Relaxed crystal structures

Lu3BiO6 (R-3), relaxed in r2SCAN:
{"group": "R-3", "cell": {"a": 9.508, "c": 11.304}, "sites": [["Lu", "18f", 0.0378, 0.2638, 0.2106], ["Bi", "3a", 0, 0, 0], ["Bi", "3b", 0, 0, 0.5], ["O", "18f", 0.0281, 0.1892, 0.8586], ["O", "18f", 0.0202, 0.2271, 0.4005]]}
